Relaxed point defects in YCuS2 (Pnma)

Each is one defect in a periodic cell, named by the atoms that it adds and removes. Nearby atoms may have rearranged, and its site needn't be the most stable one. Unless it was free, the lattice is the bulk crystal's, which may come from another functional.

Cu in place of one Y atom (Cu17S32Y15, charge -2), loosely relaxed in r2SCAN+rVV10:
64
Lattice="0 7.8577 -6.2284 0 -7.8577 -6.2284 -13.379 0 0" pbc="T T T"
Cu -7.293 0.983 -11.669
S -12.847 -0.997 -10.893
S -6.16 -0.983 -10.878
S -9.443 0.982 -10.876
S -2.705 0.983 -10.913
Cu -0.578 -2.913 -10.132
Cu -0.536 0.983 -10.135
Y -4.882 -2.957 -9.35
Y -8.535 -0.967 -9.365
Y -4.885 0.983 -9.354
Y -8.534 2.931 -9.365
Cu -12.772 -0.987 -8.58
Cu -12.772 2.951 -8.58
S -10.68 -4.946 -7.778
S -3.956 -4.897 -7.804
S -0.529 -2.961 -7.773
S -7.21 -2.939 -7.816
S -3.968 -0.986 -7.822
S -7.226 0.982 -7.812
S -0.533 0.983 -7.773
S -3.967 2.951 -7.82
S -7.21 4.903 -7.815
S -0.528 4.927 -7.772
S -10.655 -1.02 -7.698
S -10.655 2.987 -7.699
Cu -6.095 -4.904 -6.994
Cu -6.103 -0.978 -6.994
Cu -6.103 2.941 -6.994
Cu -6.095 6.867 -6.994
Cu -10.184 -6.873 -6.775
Y -1.694 -4.94 -6.217
Y -11.618 -3.055 -6.202
Y -1.756 -1.012 -6.236
Y -11.61 0.984 -6.226
Y -1.756 2.978 -6.236
Y -11.617 5.021 -6.202
Y -1.694 6.905 -6.217
Cu -7.252 -2.943 -5.471
Cu -7.262 0.983 -5.459
Cu -7.251 4.908 -5.471
S -2.745 0.983 -4.777
S -12.847 -4.895 -4.664
S -6.16 -4.91 -4.651
S -2.741 -2.952 -4.718
S -9.39 -2.94 -4.665
S -12.855 -0.984 -4.693
S -12.856 2.95 -4.693
S -9.39 4.903 -4.665
S -2.742 4.918 -4.718
S -6.161 -0.977 -4.645
S -9.396 0.983 -4.643
S -6.161 2.941 -4.645
Cu -0.577 -2.978 -3.903
Cu -0.633 0.984 -3.879
Y -4.882 -2.938 -3.122
Y -8.536 -0.993 -3.075
Y -4.859 0.983 -3.106
Y -8.535 2.957 -3.075
Cu -12.837 -0.934 -2.329
Cu -12.837 2.899 -2.329
S -3.957 -0.996 -1.578
S -7.197 0.982 -1.58
S -0.595 0.983 -1.573
S -10.68 -0.944 -1.548

Cu in place of one Y atom (Cu17S32Y15, charge -1, atomic moments summing to 0.9 μB), relaxed in r2SCAN+rVV10:
64
Lattice="0 7.8577 -6.2284 0 -7.8577 -6.2284 -13.379 0 0" pbc="T T T"
Cu -7.295 0.982 -11.66
S -12.847 -0.991 -10.899
S -6.162 -0.983 -10.879
S -9.455 0.982 -10.896
S -2.701 0.983 -10.907
Cu -0.576 -2.902 -10.129
Cu -0.533 0.984 -10.129
Y -8.52 -0.971 -9.36
Y -4.888 0.983 -9.356
Y -8.52 2.935 -9.361
Y -4.881 -2.957 -9.35
Cu -12.77 -0.988 -8.588
Cu -12.77 2.952 -8.588
S -10.678 -4.947 -7.762
S -3.96 -4.904 -7.806
S -0.52 -2.97 -7.771
S -7.218 -2.941 -7.813
S -3.979 -0.982 -7.824
S -7.235 0.982 -7.814
S -0.525 0.983 -7.77
S -3.978 2.946 -7.822
S -7.218 4.905 -7.813
S -0.52 4.938 -7.771
S -10.656 -1.02 -7.713
S -10.655 2.987 -7.714
Cu -6.097 -4.906 -6.993
Cu -6.113 -0.977 -6.998
Cu -6.114 2.939 -6.998
Cu -6.097 6.868 -6.993
Cu -10.245 -6.874 -6.758
Y -1.719 -4.943 -6.208
Y -11.608 -3.035 -6.184
Y -1.775 -1 -6.249
Y -11.585 0.984 -6.237
Y -1.774 2.967 -6.249
Y -11.607 5.001 -6.184
Y -1.719 6.909 -6.208
Cu -7.247 -2.94 -5.469
Cu -7.267 0.983 -5.462
Cu -7.247 4.904 -5.469
S -2.753 0.983 -4.777
S -12.848 -4.901 -4.671
S -6.163 -4.911 -4.651
S -9.385 -2.943 -4.658
S -2.727 -2.944 -4.727
S -12.851 -0.979 -4.678
S -6.154 -0.974 -4.65
S -12.851 2.945 -4.678
S -9.384 4.906 -4.657
S -2.727 4.91 -4.727
S -9.398 0.983 -4.635
S -6.154 2.937 -4.65
Cu -0.575 -2.988 -3.902
Cu -0.658 0.984 -3.876
Y -4.881 -2.938 -3.122
Y -8.504 -0.994 -3.099
Y -4.863 0.983 -3.104
Y -8.503 2.958 -3.099
Cu -12.819 -0.899 -2.33
Cu -12.818 2.867 -2.329
S -3.961 -0.989 -1.579
S -7.211 0.982 -1.573
S -0.581 0.983 -1.581
S -10.678 -0.945 -1.533
